Relaxed surfaces of Pr2Sn3Bi (Amm2)

Miller indices refer to the conventional cell with roughly a = 4.5 Å, b = 4.6 Å, c = 17.3 Å. A slab's termination, or an adsorbate's site, needn't be the most stable one. Unless it was free, the lattice is the bulk crystal's, which may come from another functional.

A (102) slab (8 Bi, 16 Pr and 24 Sn atoms), relaxed in r2SCAN with the first 22 atoms held:
48
Lattice="9.0839 0 0 2.271 9.8078 0 0 0 31.3447" pbc="T T F"
Bi 4.542 2.922 12.699
Bi 9.084 2.922 12.699
Sn 2.271 8.725 13.153
Sn 6.813 8.725 13.153
Pr 2.271 5.408 13.955
Pr 6.813 5.408 13.955
Pr 2.271 1.17 14.291
Pr 6.813 1.17 14.291
Sn 4.542 7.669 15.096
Sn 9.084 7.669 15.096
Sn 4.542 3.906 15.672
Sn 9.084 3.906 15.672
Bi 4.542 0.929 16.645
Bi 9.084 0.929 16.645
Sn 2.271 6.732 17.099
Sn 6.813 6.732 17.099
Pr 2.271 3.416 17.901
Pr 6.813 3.416 17.901
Pr 4.542 8.985 18.237
Pr 9.084 8.985 18.237
Sn 4.542 5.676 19.042
Sn 9.084 5.676 19.042
Sn 9.094 9.529 8.305
Bi 9.08 5.212 8.754
Bi 4.548 5.297 8.768
Sn 4.467 1.003 9.431
Sn 9.167 1.019 9.449
Pr 2.242 7.421 9.947
Pr 6.845 7.418 9.949
Pr 6.801 3.256 10.249
Pr 2.286 3.334 10.288
Sn 4.546 9.566 11.122
Sn 9.079 9.723 11.274
Sn 9.082 5.793 11.657
Sn 4.544 5.85 11.676
Sn 4.542 2.09 19.747
Sn 9.084 2.062 19.805
Bi 6.814 8.865 20.527
Bi 2.269 8.949 20.871
Sn 6.813 4.735 21.166
Sn 2.264 4.82 21.23
Pr 2.331 1.341 21.971
Pr 6.755 1.339 21.972
Pr 4.63 6.995 22.102
Pr 8.993 6.978 22.111
Sn 9.09 3.612 22.73
Sn 4.529 3.659 22.744
Sn 6.816 9.082 23.465

A (102) slab (4 Bi, 8 Pr and 12 Sn atoms), relaxed in r2SCAN with the first 10 atoms held:
24
Lattice="4.542 0 0 2.271 9.8078 0 0 0 30.3717" pbc="T T F"
Sn 4.542 0.909 12.18
Pr 2.271 7.401 12.982
Pr 2.271 3.163 13.318
Sn 4.542 9.661 14.123
Sn 4.542 5.899 14.699
Bi 4.542 2.922 15.672
Sn 2.271 8.725 16.126
Pr 2.271 5.408 16.928
Pr 2.271 1.17 17.264
Sn 4.542 7.669 18.069
Bi 4.542 7.237 7.772
Sn 4.541 2.841 8.568
Pr 2.271 9.349 8.972
Pr 2.271 5.278 9.266
Sn 2.27 1.747 10.118
Sn 4.541 7.765 10.692
Bi 4.542 4.85 11.629
Sn 4.541 4.062 18.83
Bi 4.543 1.046 19.626
Sn 2.272 6.836 20.169
Pr 2.271 3.3 21.032
Pr 4.542 8.997 21.319
Sn 4.543 5.648 21.709
Sn 4.542 1.272 22.554

A (113) slab (5 Bi, 10 Pr and 15 Sn atoms), relaxed in r2SCAN with the first 6 atoms held:
30
Lattice="6.3381 0 0 1.4559 9.9614 0 0 0 27.1007" pbc="T T F"
Pr 3.512 0.012 13.348
Sn 1.885 3.461 13.419
Sn 3.426 6.941 13.505
Sn 6.595 6.999 13.537
Pr 5.054 3.959 13.689
Bi 0.343 0.756 13.752
Sn 1.928 0.049 7.911
Pr 3.419 2.979 7.945
Sn 1.922 7.395 7.901
Bi 6.571 3.947 8.049
Sn 6.408 9.905 8.118
Pr 5.047 6.965 8.186
Pr 0.272 1.525 10.516
Sn 4.993 4.836 10.547
Sn 3.338 8.512 10.651
Pr 1.799 5.483 10.839
Sn 6.535 8.444 10.774
Bi 3.435 2.207 10.979
Pr 1.905 8.443 16.206
Sn 6.682 5.411 16.32
Sn 3.499 5.506 16.288
Sn 5.109 2.288 16.439
Pr 1.93 2.376 16.454
Bi 5.088 9.311 16.555
Pr 5.037 6.975 18.844
Sn 3.615 3.89 18.897
Sn 6.684 4.006 19.013
Sn 2.089 0.183 19.063
Pr 5.249 0.909 19.269
Bi 1.867 7.733 19.548

A (001) slab (2 Bi, 4 Pr and 6 Sn atoms), relaxed in r2SCAN with the first 4 atoms held:
12
Lattice="4.4207 0 0 0 4.542 0 0 0 30.8511" pbc="T T F"
Pr 2.21 0 13.47
Bi 0 2.271 14.316
Sn 2.21 2.271 16.535
Pr 0 0 17.102
Sn 2.21 0 8.023
Pr 0 2.271 8.355
Sn 0 0 10.843
Sn 2.21 2.271 10.924
Sn 0 2.271 19.636
Sn 2.21 0 19.706
Pr 2.21 2.271 22.282
Bi 0 0 22.875

A (100) slab (8 Bi, 16 Pr and 24 Sn atoms), relaxed in r2SCAN:
48
Lattice="4.542 0 0 0 17.51 0 0 0 33.2428" pbc="T T F"
Sn 0 11.36 7.495
Sn 2.271 13.115 7.553
Pr 0 15.236 8.099
Bi 2.271 16.834 9.759
Bi 0 7.873 9.884
Pr 2.271 10.391 9.926
Pr 0 1.766 9.988
Sn 2.271 4.116 10.159
Sn 0 12.882 10.241
Sn 0 4.411 12.084
Pr 2.271 6.868 12.129
Pr 0 15.613 12.124
Sn 2.271 1.489 12.198
Sn 0 9.717 12.189
Sn 2.271 13.063 12.298
Bi 2.271 16.439 14.344
Pr 0 1.689 14.429
Bi 0 7.599 14.434
Pr 2.271 10.439 14.391
Sn 0 12.986 14.409
Sn 2.271 4.227 14.469
Sn 2.271 1.064 16.636
Sn 0 4.266 16.553
Sn 0 9.819 16.607
Pr 0 15.553 16.568
Pr 2.271 6.798 16.674
Sn 2.271 13.021 16.69
Sn 2.271 4.231 18.834
Pr 2.271 10.444 18.814
Sn 0 12.982 18.774
Bi 2.271 16.354 18.809
Pr 0 1.684 18.852
Bi 0 7.684 18.898
Sn 0 4.308 20.945
Sn 0 10.244 21.045
Sn 2.271 0.962 21.054
Pr 2.271 6.858 21.119
Pr 0 15.623 21.114
Sn 2.271 13.166 21.158
Sn 2.271 4.127 23.002
Sn 0 12.871 23.084
Pr 0 1.636 23.316
Pr 2.271 10.521 23.254
Bi 2.271 16.628 23.359
Bi 0 8.079 23.484
Pr 2.271 6.481 25.144
Sn 2.271 2.605 25.748
Sn 0 4.36 25.69
